Relaxed structures from a DFT study of these cases, among others:
- a parallel bilayer of SnS2 in AbC AbC stacking; sites lettered from the bottom, anions in capitals
- a parallel bilayer of SnS2 in AbC BcA stacking; sites lettered from the bottom, anions in capitals
- a parallel bilayer of SnS2 midway between AbC AbC and AbC BcA stacking; sites lettered from the bottom, anions in capitals
- a parallel bilayer of SnS2 in AbC CaB stacking; sites lettered from the bottom, anions in capitals
- a parallel bilayer of SnS2 sliding from AbC AbC to AbC BcA stacking; sites lettered from the bottom, anions in capitals
- a parallel bilayer of SnS2 with its upper layer shifted 1/6 of the cell's long diagonal from AbC CaB stacking; sites lettered from the bottom, anions in capitals
- a parallel bilayer of SnS2 with its upper layer shifted 5/12 of the cell's long diagonal from AbC CaB stacking; sites lettered from the bottom, anions in capitals
- a parallel bilayer of SnS2 with its upper layer shifted 7/12 of the cell's long diagonal from AbC CaB stacking; sites lettered from the bottom, anions in capitals

They can include metastable forms, forms that only their symmetry keeps from distorting, and reference structures, such as a clean host or a free molecule. Many lattices were held, and may come from another functional.

A free-standing sheet (4 S and 2 Sn atoms), relaxed in r2SCAN+rVV10:
6
Lattice="3.1655 -1.8276 0 3.1655 1.8276 0 0 0 24" pbc="T T F"
S 0 0 7.176
Sn 2.11 0 8.644
S 4.221 0 10.113
S 4.221 0 13.887
Sn 0 0 15.356
S 2.11 0 16.824

A free-standing sheet (4 S and 2 Sn atoms), relaxed in r2SCAN+rVV10 with the layers' lateral shift held:
6
Lattice="3.1655 -1.8276 0 3.1655 1.8276 0 0 0 24" pbc="T T F"
S 0.005 0 7.324
Sn 2.113 0 8.792
S 4.213 0 10.26
S 5.284 0 13.74
Sn 1.052 0 15.208
S 3.16 0 16.676

A free-standing sheet (4 S and 2 Sn atoms), relaxed in r2SCAN+rVV10:
6
Lattice="3.1655 -1.8276 0 3.1655 1.8276 0 0 0 24" pbc="T T F"
S 0 0 7.537
Sn 2.11 0 9.005
S 4.221 0 10.473
S 0 0 13.527
Sn 2.11 0 14.995
S 4.221 0 16.463

A free-standing sheet (4 S and 2 Sn atoms), relaxed in r2SCAN+rVV10 with the layers' lateral shift held:
6
Lattice="3.1655 -1.8276 0 3.1655 1.8276 0 0 0 24" pbc="T T F"
S 6.327 0 7.495
Sn 2.108 0 8.963
S 4.227 0 10.431
S 0.521 0 13.569
Sn 2.64 0 15.037
S 4.752 0 16.505

A free-standing sheet (4 S and 2 Sn atoms), relaxed in r2SCAN+rVV10 with the layers' lateral shift held:
6
Lattice="3.1655 -1.8276 0 3.1655 1.8276 0 0 0 24" pbc="T T F"
S 6.328 0 7.455
Sn 2.109 0 8.922
S 4.225 0 10.39
S 1.051 0 13.61
Sn 3.167 0 15.078
S 5.279 0 16.545

A free-standing sheet (4 S and 2 Sn atoms), relaxed in r2SCAN+rVV10 with the layers' lateral shift held:
6
Lattice="3.1655 -1.8276 0 3.1655 1.8276 0 0 0 24" pbc="T T F"
S 0 0 7.476
Sn 2.111 0 8.943
S 4.221 0 10.411
S 1.583 0 13.589
Sn 3.693 0 15.057
S 5.804 0 16.524

A free-standing sheet (4 S and 2 Sn atoms), relaxed in r2SCAN+rVV10:
6
Lattice="3.1655 -1.8276 0 3.1655 1.8276 0 0 0 24" pbc="T T F"
S 0 0 7.503
Sn 2.11 0 8.97
S 4.221 0 10.437
S 2.11 0 13.563
Sn 4.221 0 15.03
S 0 0 16.497

A free-standing sheet (4 S and 2 Sn atoms), relaxed in r2SCAN+rVV10 with the layers' lateral shift held:
6
Lattice="3.1655 -1.8276 0 3.1655 1.8276 0 0 0 24" pbc="T T F"
S 6.327 0 7.317
Sn 2.108 0 8.785
S 4.226 0 10.253
S 3.16 0 13.747
Sn 5.278 0 15.215
S 1.059 0 16.683

A free-standing sheet (4 S and 2 Sn atoms), relaxed in rev-vdW-DF2:
6
Lattice="3.1836 -1.8381 0 3.1836 1.8381 0 0 0 24" pbc="T T F"
S 0 0 7.184
Sn 2.122 0 8.671
S 4.245 0 10.159
S 4.245 0 13.841
Sn 0 0 15.329
S 2.122 0 16.816

A free-standing sheet (4 S and 2 Sn atoms), relaxed in rev-vdW-DF2 with the layers' lateral shift held:
6
Lattice="3.1836 -1.8381 0 3.1836 1.8381 0 0 0 24" pbc="T T F"
S 0.007 0 7.329
Sn 2.126 0 8.816
S 4.234 0 10.305
S 5.317 0 13.695
Sn 1.058 0 15.184
S 3.177 0 16.671

A free-standing sheet (4 S and 2 Sn atoms), relaxed in rev-vdW-DF2:
6
Lattice="3.1836 -1.8381 0 3.1836 1.8381 0 0 0 24" pbc="T T F"
S 0 0 7.568
Sn 2.122 0 9.055
S 4.245 0 10.543
S 0 0 13.457
Sn 2.122 0 14.945
S 4.245 0 16.432

A free-standing sheet (4 S and 2 Sn atoms), relaxed in rev-vdW-DF2 with the layers' lateral shift held:
6
Lattice="3.1836 -1.8381 0 3.1836 1.8381 0 0 0 24" pbc="T T F"
S 6.361 0 7.524
Sn 2.12 0 9.011
S 4.254 0 10.499
S 0.521 0 13.501
Sn 2.656 0 14.989
S 4.782 0 16.476

A free-standing sheet (4 S and 2 Sn atoms), relaxed in rev-vdW-DF2 with the layers' lateral shift held:
6
Lattice="3.1836 -1.8381 0 3.1836 1.8381 0 0 0 24" pbc="T T F"
S 6.362 0 7.474
Sn 2.121 0 8.96
S 4.252 0 10.448
S 1.054 0 13.552
Sn 3.186 0 15.04
S 5.311 0 16.526

A free-standing sheet (4 S and 2 Sn atoms), relaxed in rev-vdW-DF2 with the layers' lateral shift held:
6
Lattice="3.1836 -1.8381 0 3.1836 1.8381 0 0 0 24" pbc="T T F"
S 6.366 0 7.48
Sn 2.122 0 8.966
S 4.246 0 10.454
S 1.591 0 13.546
Sn 3.714 0 15.034
S 5.838 0 16.52

A free-standing sheet (4 S and 2 Sn atoms), relaxed in rev-vdW-DF2:
6
Lattice="3.1836 -1.8381 0 3.1836 1.8381 0 0 0 24" pbc="T T F"
S 0 0 7.508
Sn 2.122 0 8.994
S 4.245 0 10.481
S 2.122 0 13.519
Sn 4.245 0 15.006
S 0 0 16.492

A free-standing sheet (4 S and 2 Sn atoms), relaxed in rev-vdW-DF2 with the layers' lateral shift held:
6
Lattice="3.1836 -1.8381 0 3.1836 1.8381 0 0 0 24" pbc="T T F"
S 6.363 0 7.317
Sn 2.12 0 8.804
S 4.251 0 10.292
S 3.177 0 13.708
Sn 5.308 0 15.196
S 1.065 0 16.683

A free-standing sheet (4 S and 2 Sn atoms), relaxed in optB86b-vdW:
6
Lattice="3.1778 -1.8347 0 3.1778 1.8347 0 0 0 24" pbc="T T F"
S 0 0 7.187
Sn 2.119 0 8.674
S 4.237 0 10.164
S 4.237 0 13.836
Sn 0 0 15.326
S 2.119 0 16.813

A free-standing sheet (4 S and 2 Sn atoms), relaxed in optB86b-vdW with the layers' lateral shift held:
6
Lattice="3.1778 -1.8347 0 3.1778 1.8347 0 0 0 24" pbc="T T F"
S 0.007 0 7.328
Sn 2.122 0 8.816
S 4.227 0 10.305
S 5.307 0 13.695
Sn 1.056 0 15.184
S 3.171 0 16.672

A free-standing sheet (4 S and 2 Sn atoms), relaxed in optB86b-vdW:
6
Lattice="3.1778 -1.8347 0 3.1778 1.8347 0 0 0 24" pbc="T T F"
S 0 0 7.559
Sn 2.119 0 9.047
S 4.237 0 10.536
S 0 0 13.464
Sn 2.119 0 14.953
S 4.237 0 16.441

A free-standing sheet (4 S and 2 Sn atoms), relaxed in optB86b-vdW with the layers' lateral shift held:
6
Lattice="3.1778 -1.8347 0 3.1778 1.8347 0 0 0 24" pbc="T T F"
S 6.349 0 7.516
Sn 2.116 0 9.003
S 4.246 0 10.492
S 0.521 0 13.508
Sn 2.651 0 14.997
S 4.773 0 16.484

A free-standing sheet (4 S and 2 Sn atoms), relaxed in optB86b-vdW with the layers' lateral shift held:
6
Lattice="3.1778 -1.8347 0 3.1778 1.8347 0 0 0 24" pbc="T T F"
S 6.351 0 7.466
Sn 2.117 0 8.954
S 4.243 0 10.442
S 1.053 0 13.558
Sn 3.18 0 15.046
S 5.301 0 16.534

A free-standing sheet (4 S and 2 Sn atoms), relaxed in optB86b-vdW with the layers' lateral shift held:
6
Lattice="3.1778 -1.8347 0 3.1778 1.8347 0 0 0 24" pbc="T T F"
S 6.354 0 7.475
Sn 2.119 0 8.962
S 4.238 0 10.45
S 1.588 0 13.55
Sn 3.707 0 15.038
S 5.827 0 16.525

A free-standing sheet (4 S and 2 Sn atoms), relaxed in optB86b-vdW:
6
Lattice="3.1778 -1.8347 0 3.1778 1.8347 0 0 0 24" pbc="T T F"
S 0 0 7.503
Sn 2.119 0 8.99
S 4.237 0 10.477
S 2.119 0 13.523
Sn 4.237 0 15.01
S 0 0 16.497

A free-standing sheet (4 S and 2 Sn atoms), relaxed in optB86b-vdW with the layers' lateral shift held:
6
Lattice="3.1778 -1.8347 0 3.1778 1.8347 0 0 0 24" pbc="T T F"
S 6.352 0 7.316
Sn 2.116 0 8.803
S 4.243 0 10.292
S 3.171 0 13.708
Sn 5.299 0 15.197
S 1.063 0 16.684

A free-standing sheet (4 S and 2 Sn atoms), relaxed in LDA:
6
Lattice="3.1343 -1.8096 0 3.1343 1.8096 0 0 0 24" pbc="T T F"
S 0 0 7.241
Sn 2.09 0 8.712
S 4.179 0 10.185
S 4.179 0 13.815
Sn 0 0 15.288
S 2.09 0 16.759

A free-standing sheet (4 S and 2 Sn atoms), relaxed in LDA with the layers' lateral shift held:
6
Lattice="3.1343 -1.8096 0 3.1343 1.8096 0 0 0 24" pbc="T T F"
S 0.005 0 7.4
Sn 2.092 0 8.871
S 4.171 0 10.345
S 5.232 0 13.655
Sn 1.042 0 15.129
S 3.129 0 16.6

A free-standing sheet (4 S and 2 Sn atoms), relaxed in LDA:
6
Lattice="3.1343 -1.8096 0 3.1343 1.8096 0 0 0 24" pbc="T T F"
S 0 0 7.68
Sn 2.09 0 9.151
S 4.179 0 10.626
S 0 0 13.374
Sn 2.09 0 14.849
S 4.179 0 16.32

A free-standing sheet (4 S and 2 Sn atoms), relaxed in LDA with the layers' lateral shift held:
6
Lattice="3.1343 -1.8096 0 3.1343 1.8096 0 0 0 24" pbc="T T F"
S 6.261 0 7.625
Sn 2.086 0 9.096
S 4.19 0 10.571
S 0.511 0 13.429
Sn 2.615 0 14.904
S 4.709 0 16.375

A free-standing sheet (4 S and 2 Sn atoms), relaxed in LDA with the layers' lateral shift held:
6
Lattice="3.1343 -1.8096 0 3.1343 1.8096 0 0 0 24" pbc="T T F"
S 6.263 0 7.566
Sn 2.087 0 9.036
S 4.187 0 10.509
S 1.037 0 13.491
Sn 3.137 0 14.964
S 5.23 0 16.434

A free-standing sheet (4 S and 2 Sn atoms), relaxed in LDA with the layers' lateral shift held:
6
Lattice="3.1343 -1.8096 0 3.1343 1.8096 0 0 0 24" pbc="T T F"
S 6.266 0 7.574
Sn 2.089 0 9.044
S 4.181 0 10.517
S 1.565 0 13.483
Sn 3.657 0 14.956
S 5.748 0 16.426

A free-standing sheet (4 S and 2 Sn atoms), relaxed in LDA:
6
Lattice="3.1343 -1.8096 0 3.1343 1.8096 0 0 0 24" pbc="T T F"
S 0 0 7.609
Sn 2.09 0 9.078
S 4.179 0 10.55
S 2.09 0 13.45
Sn 4.179 0 14.922
S 0 0 16.391

A free-standing sheet (4 S and 2 Sn atoms), relaxed in LDA with the layers' lateral shift held:
6
Lattice="3.1343 -1.8096 0 3.1343 1.8096 0 0 0 24" pbc="T T F"
S 6.266 0 7.381
Sn 2.088 0 8.852
S 4.183 0 10.325
S 3.13 0 13.675
Sn 5.226 0 15.148
S 1.047 0 16.619

A free-standing sheet (4 S and 2 Sn atoms), relaxed in r2SCAN+rVV10 with the layers' lateral shift held:
6
Lattice="3.1655 -1.8276 0 3.1655 1.8276 0 0 0 24" pbc="T T F"
S 3.164 1.822 7.396
Sn 2.109 -0.003 8.864
S 4.223 0.008 10.332
S 1.052 0.449 13.668
Sn 3.166 0.46 15.136
S 5.278 0.462 16.604
